Relaxed surfaces of CrS2 (P63/mmc)

Miller indices refer to the conventional cell with roughly a = 3.0 Å, c = 11.8 Å. A slab's termination, or an adsorbate's site, needn't be the most stable one. Unless it was free, the lattice is the bulk crystal's, which may come from another functional.

A (0001) slab (8 Cr and 16 S atoms), relaxed in r2SCAN+rVV10:
24
Lattice="5.3629 0 0 0 6.239 0 0 0 23.2625" pbc="T T F"
S 0.896 1.565 7.14
S 3.577 3.114 7.14
S 0.896 4.685 7.14
S 3.577 6.233 7.14
Cr 1.784 0.001 8.594
Cr 4.465 1.558 8.594
Cr 1.784 3.121 8.594
Cr 4.465 4.678 8.594
S 0.896 1.565 10.047
S 3.577 3.114 10.047
S 0.896 4.685 10.047
S 3.577 6.233 10.047
S 4.467 1.565 13.215
S 1.786 3.114 13.215
S 4.467 4.685 13.215
S 1.786 6.233 13.215
Cr 3.579 0.001 14.669
Cr 0.898 1.558 14.669
Cr 3.579 3.121 14.669
Cr 0.898 4.678 14.669
S 4.467 1.565 16.122
S 1.786 3.114 16.122
S 4.467 4.685 16.122
S 1.786 6.233 16.122
